Relaxed structures: P42/mnm IrO2(100) on Pnma CaZrO3(100)

3 cells of IrO2(100) on 1 of CaZrO3(100), with [01-1] along [001]; the film is strained by +3.4% and +1.8% in the plane and −3.3% along its normal. The learned potential PET-MAD placed the film on the substrate, for up to three pairs of terminations. DFT then relaxed up to 6 Å on each side of the interface, with the rest of the substrate held and the rest of the film rigid, and the same atoms of each slab alone.

The interface (14 Ca, 18 Ir, 78 O and 14 Zr atoms), relaxed in r2SCAN+rVV10:
124
Lattice="5.572 0 0 0 7.9986 0 0 0 46.08" pbc="T T F"
O 3.696 0.136 6.779
O 3.696 3.867 6.773
O 0.54 2.001 7.269
Ca 2.909 6.001 7.453
Zr 5.404 0.099 7.691
Ca 2.717 2.005 7.73
Zr 5.404 3.903 7.688
O 5.246 6 7.733
O 1.7 4.42 8.756
O 1.697 7.573 8.76
O 4.57 0.414 9.456
O 4.569 3.583 9.451
O 2.192 2 10.219
Ca 0.105 6 10.178
Zr 2.747 0.003 10.473
Zr 2.748 3.997 10.474
O 3.389 5.998 10.668
Ca 5.497 2.001 10.864
O 1.116 4.466 11.663
O 1.117 7.531 11.665
O 3.882 0.454 12.229
O 3.882 3.545 12.229
O 0.597 2 13.141
Ca 2.711 5.999 13.078
Zr 0 0 13.38
Zr 0 3.999 13.38
O 4.975 5.999 13.619
Ca 2.861 2 13.682
O 1.69 4.454 14.531
O 1.69 7.544 14.531
O 4.475 0.454 15.112
O 4.475 3.545 15.112
O 2.189 2 16.024
Ca 0.075 5.999 15.961
Zr 2.786 0 16.263
Zr 2.786 3.999 16.263
O 3.383 5.999 16.502
Ca 5.497 2 16.565
O 1.096 4.454 17.414
O 1.096 7.544 17.414
O 3.882 0.454 17.995
O 3.882 3.545 17.995
Ca 2.711 5.999 18.844
O 0.597 2 18.907
Zr 0 0 19.146
Zr 0 3.999 19.146
Ca 2.861 2 19.448
O 4.975 5.999 19.384
O 1.69 4.454 20.297
O 1.69 7.544 20.297
O 4.456 3.511 20.828
O 4.472 0.447 20.868
Ca 0.122 6.024 21.713
O 2.219 1.996 21.848
Zr 2.822 4.007 22.015
Zr 2.816 7.972 22.044
O 3.439 6.004 22.161
Ca 5.482 2.004 22.254
O 1.188 4.591 23.204
O 1.197 7.47 23.354
O 3.94 0.351 23.729
O 4.014 3.72 23.69
O 0.431 2.071 24.403
Ca 2.852 5.854 24.562
Zr 0.137 3.98 24.887
Zr 0.01 7.971 24.987
Ca 2.772 1.876 25.075
O 4.889 6.067 25.585
O 2.261 3.92 25.665
O 1.294 0.699 26.316
O 4.161 0.725 26.524
O 2.083 6.19 26.697
O 0.086 3.49 26.869
Ir 1.839 4.363 27.528
Ir 3.783 6.915 27.466
Ir 0.092 1.599 27.602
O 3.53 5.093 28.279
O 5.421 7.748 28.337
O 1.692 2.49 28.364
O 2.657 7.768 28.847
O 4.45 2.456 28.872
O 0.779 5.117 28.95
Ir 2.845 1.625 29.673
Ir 4.671 4.295 29.676
Ir 0.983 6.956 29.685
O 1.215 0.789 30.492
O 3.05 3.453 30.497
O 4.912 6.129 30.501
O 3.993 0.786 31.017
O 0.261 3.464 31.026
O 2.135 6.127 31.03
Ir 0.05 1.626 31.839
Ir 1.904 4.293 31.844
Ir 3.763 6.96 31.845
O 1.689 2.456 32.646
O 3.546 5.122 32.646
O 5.404 7.789 32.646
O 4.474 2.46 33.199
O 0.759 5.126 33.199
O 2.617 7.792 33.199
Ir 2.83 1.637 34.005
Ir 4.688 4.303 34.005
Ir 0.973 6.969 34.005
O 1.202 0.798 34.85
O 3.06 3.464 34.85
O 4.917 6.13 34.85
O 3.996 0.794 35.331
O 0.281 3.46 35.331
O 2.139 6.127 35.331
Ir 0.042 1.639 36.183
Ir 1.899 4.305 36.183
Ir 3.757 6.971 36.183
O 1.628 2.507 37.072
O 3.485 5.173 37.072
O 5.343 7.839 37.072
O 4.466 2.463 37.508
O 0.752 5.13 37.508
O 2.609 7.796 37.508
Ir 2.795 1.657 38.325
Ir 4.653 4.323 38.325
Ir 0.938 6.99 38.325
O 1.408 0.653 39.284
O 3.265 3.319 39.284
O 5.123 5.985 39.284

The strained slab of P42/mnm IrO2(100) alone (18 Ir and 36 O atoms), relaxed in r2SCAN+rVV10:
54
Lattice="5.572 0 0 0 7.9986 0 0 0 25.92" pbc="T T F"
O 4.11 0.694 6.664
O 0.395 3.361 6.664
O 2.253 6.027 6.664
Ir 0.021 1.634 7.568
Ir 1.878 4.3 7.567
Ir 3.735 6.967 7.568
O 1.7 2.442 8.362
O 3.557 5.108 8.362
O 5.414 7.774 8.362
O 4.458 2.47 8.871
O 0.743 5.136 8.871
O 2.6 7.802 8.871
Ir 2.838 1.626 9.713
Ir 4.696 4.292 9.713
Ir 0.981 6.959 9.713
O 1.218 0.784 10.545
O 3.075 3.451 10.545
O 4.932 6.117 10.545
O 4.009 0.781 11.051
O 0.294 3.447 11.05
O 2.151 6.113 11.05
Ir 0.062 1.621 11.882
Ir 1.919 4.287 11.882
Ir 3.776 6.953 11.882
O 1.703 2.45 12.685
O 3.56 5.116 12.685
O 5.418 7.783 12.685
O 4.488 2.454 13.238
O 0.774 5.12 13.238
O 2.631 7.786 13.238
Ir 2.845 1.631 14.044
Ir 4.702 4.297 14.044
Ir 0.987 6.963 14.044
O 1.217 0.792 14.889
O 3.074 3.458 14.889
O 4.931 6.124 14.889
O 4.01 0.788 15.37
O 0.295 3.454 15.37
O 2.153 6.12 15.37
Ir 0.056 1.633 16.222
Ir 1.914 4.299 16.222
Ir 3.771 6.965 16.222
O 1.642 2.501 17.111
O 3.499 5.167 17.111
O 5.357 7.833 17.111
O 4.481 2.457 17.547
O 0.766 5.124 17.547
O 2.623 7.79 17.547
Ir 2.809 1.651 18.364
Ir 4.667 4.317 18.364
Ir 0.952 6.984 18.364
O 1.422 0.646 19.323
O 3.279 3.313 19.323
O 5.137 5.979 19.323
